Relaxed structures from a DFT study of the aqueous cleavage of the Si-N bond of Si(NH2)2F-NH2 (a cluster model of silicon nitride) by H3PO4; 3 further explicit waters

They can include metastable forms and fragments. Learned potentials proposed many of the starting structures.

The reactants' complex (1 F, 15 H, 3 N, 7 O, 1 P and 1 Si atoms, singlet), relaxed in B3LYP-D4 in a continuum of water:
28
pbc="F F F"
N -2.342 0.338 0.032
Si -1.951 -0.945 1.069
N -1.615 -2.35 0.235
F -3.02 -1.298 2.219
N -0.587 -0.284 2.053
O 1.383 0.199 0.219
P 1.106 1.442 -0.608
O -0.129 1.125 -1.59
O 0.855 2.7 0.171
O 2.276 1.717 -1.639
O 3.023 -0.416 -2.986
O 1.983 -2.074 -1.09
O -0.854 2.491 2.281
H -3.064 0.172 -0.672
H -2.465 1.269 0.436
H -1.101 -2.352 -0.644
H -1.669 -3.273 0.66
H -0.354 -0.852 2.877
H 0.275 -0.202 1.444
H 1.158 -2.514 -1.347
H 1.701 -1.277 -0.568
H -0.759 0.705 2.369
H 2.563 0.914 -2.183
H 2.544 -0.495 -3.825
H 2.646 -1.124 -2.401
H -0.929 0.814 -1.09
H -0.46 2.941 3.043
H -0.214 2.629 1.534

The products' complex (1 F, 15 H, 3 N, 7 O, 1 P and 1 Si atoms, singlet), relaxed in B3LYP-D4 in a continuum of water:
28
pbc="F F F"
N -0.053 -1.038 2.044
Si 0.742 0.434 1.127
N 1.554 1.964 0.267
F 1.014 1.155 2.568
N 0.8 -1.668 -2.207
O -3.108 0.224 0.253
P -1.81 0.048 -0.517
O -1.34 -1.407 -0.599
O -1.771 0.764 -1.859
O -0.669 0.816 0.383
O 1.875 -0.607 0.526
O 0.799 1.203 -2.47
O -2.672 -0.019 2.899
H -0.898 -0.741 2.566
H 0.577 -1.52 2.692
H 1.455 1.871 -0.761
H 1.073 2.831 0.528
H 0.618 -2.209 -3.058
H -0.064 -1.654 -1.574
H 1.594 -2.077 -1.706
H 2.546 2.104 0.483
H 1.013 -0.681 -2.454
H 2.584 -0.273 -0.042
H -0.381 -1.719 1.347
H 0.904 1.685 -3.303
H -0.188 1.123 -2.317
H -2.9 0.059 1.93
H -3.295 -0.669 3.254

An intermediate (1 F, 15 H, 3 N, 7 O, 1 P and 1 Si atoms, singlet), relaxed in B3LYP-D4 in a continuum of water:
28
pbc="F F F"
N 0.844 -1.58 0.894
Si 0.623 -0.475 -0.67
N 2.123 0.605 -0.045
F 1.773 -1.42 -1.495
N 0.516 0.671 -2.24
O -1.141 1.866 2.203
P -1.481 0.699 1.311
O -1.584 -0.655 1.97
O -2.859 1.074 0.582
O -0.43 0.633 0.133
O -0.684 -1.462 -1.216
O -3.225 -0.647 -1.414
O 1.551 1.893 2.514
H 0.939 -2.565 0.631
H -0.017 -1.487 1.469
H 2.986 0.056 0.013
H 1.949 1.016 0.895
H 1.328 0.588 -2.86
H -0.304 0.413 -2.797
H 0.406 1.663 -2.01
H 2.344 1.399 -0.653
H -0.417 -2.213 -1.764
H -2.298 -1.012 -1.387
H 1.639 -1.364 1.503
H -3.09 0.43 -0.151
H -3.799 -1.391 -1.176
H 0.558 1.908 2.463
H 1.752 1.358 3.296

An intermediate (1 F, 15 H, 3 N, 7 O, 1 P and 1 Si atoms, singlet), relaxed in B3LYP-D4 in a continuum of water:
28
pbc="F F F"
N -1.239 -0.476 -1.894
Si 0.483 -0.51 -1.018
N 0.18 -2.082 -0.411
F 1.188 -0.224 -2.467
N 2.235 -0.479 -0.221
O 0.937 2.752 1.211
P -0.1 1.671 1.139
O -1.546 2.069 1.254
O 0.064 0.893 -0.247
O 0.274 0.579 2.247
O 3.16 2.272 -0.26
O -3.062 -0.001 0.403
O -1.375 -1.505 2.023
H -1.416 -1.275 -2.511
H -1.338 0.364 -2.473
H 0.93 -2.653 -0.027
H -0.845 -1.863 1.276
H 2.673 0.458 -0.329
H 2.876 -1.165 -0.631
H -0.543 -2.674 -0.816
H -2.004 -0.435 -1.197
H 2.209 -0.665 0.788
H 3.038 2.697 -1.122
H 2.353 2.52 0.265
H -4.015 0.161 0.465
H -2.617 0.835 0.709
H -2.13 -1.071 1.562
H -0.37 -0.191 2.281

An intermediate (1 F, 15 H, 3 N, 7 O, 1 P and 1 Si atoms, singlet), relaxed in B3LYP-D4 in a continuum of water:
28
pbc="F F F"
N -0.737 1.568 -1.344
Si -0.933 0.861 0.236
N -1.791 1.415 1.627
F -2.247 -0.078 -0.279
N 0.664 1.873 0.85
O -0.825 -2.788 1.246
P 0.042 -2.051 0.299
O -0.37 -2.335 -1.198
O 1.549 -2.475 0.468
O 0.06 -0.504 0.485
O -1.692 -1.012 3.33
O 0.73 -0.424 -2.651
O 3.004 -1.158 -1.259
H -1.572 1.584 -1.929
H -0.242 2.453 -1.444
H -2.809 1.39 1.595
H 0.941 1.599 1.798
H 0.529 2.889 0.865
H 1.477 1.691 0.253
H -1.475 2.216 2.169
H 0.032 -1.691 -1.861
H 2.18 -1.982 -0.158
H -1.701 -0.169 2.824
H 2.286 -0.796 -1.832
H 0.238 0.364 -2.272
H 0.639 -0.374 -3.615
H -1.415 -1.68 2.669
H 3.439 -0.384 -0.871

An intermediate (1 F, 15 H, 3 N, 7 O, 1 P and 1 Si atoms, singlet), relaxed in B3LYP-D4 in a continuum of water:
28
pbc="F F F"
N 0.84 -1.541 0.927
Si 0.721 -0.4 -0.607
N 2.062 0.652 -0.057
F 1.687 -1.514 -1.446
N 0.468 0.539 -2.294
O -0.899 2.106 2.018
P -1.466 0.788 1.302
O -1.334 -0.395 2.23
O -2.849 1.115 0.8
O -0.517 0.597 0.055
O -0.736 -1.562 -1.144
O -3.07 -0.458 -1.392
O 1.672 1.579 2.484
H 0.715 -2.529 0.694
H 0.1 -1.284 1.614
H 2.992 0.284 -0.263
H 1.879 1.163 1.582
H 1.312 0.501 -2.873
H -0.297 0.165 -2.864
H 0.254 1.529 -2.139
H 2.036 1.599 -0.437
H -0.56 -2.208 -1.847
H -1.669 -1.167 -1.272
H 1.746 -1.455 1.396
H -3.1 0.145 -0.597
H -3.803 -1.082 -1.273
H 0.063 1.976 2.281
H 1.751 0.856 3.124

An intermediate (1 F, 15 H, 3 N, 7 O, 1 P and 1 Si atoms, singlet), relaxed in B3LYP-D4 in a continuum of water:
28
pbc="F F F"
N 0.938 -1.895 0.086
Si 0.768 -0.093 -0.578
N 1.78 0.464 0.964
F 2.174 -0.319 -1.469
N 0.693 1.706 -1.213
O -0.371 -0.942 2.421
P -1.439 -0.243 1.577
O -2.585 -1.17 1.16
O -1.913 1.082 2.166
O -0.709 0.15 0.189
O -0.187 -0.689 -2.038
O -2.382 -1.726 -1.399
O -0.617 3.129 0.969
H 1.905 -2.234 0.111
H 0.407 -2.574 -0.468
H 1.315 0.078 1.805
H 1.815 1.479 1.099
H 0.097 1.778 -2.044
H 0.272 2.325 -0.491
H 1.605 2.092 -1.477
H 2.751 0.136 0.961
H -1.113 -1.151 -1.822
H 0.278 -1.168 -2.744
H 0.557 -1.926 1.051
H -2.487 -1.554 -0.404
H -2.385 -2.69 -1.506
H -0.081 3.568 1.645
H -1.086 2.388 1.448
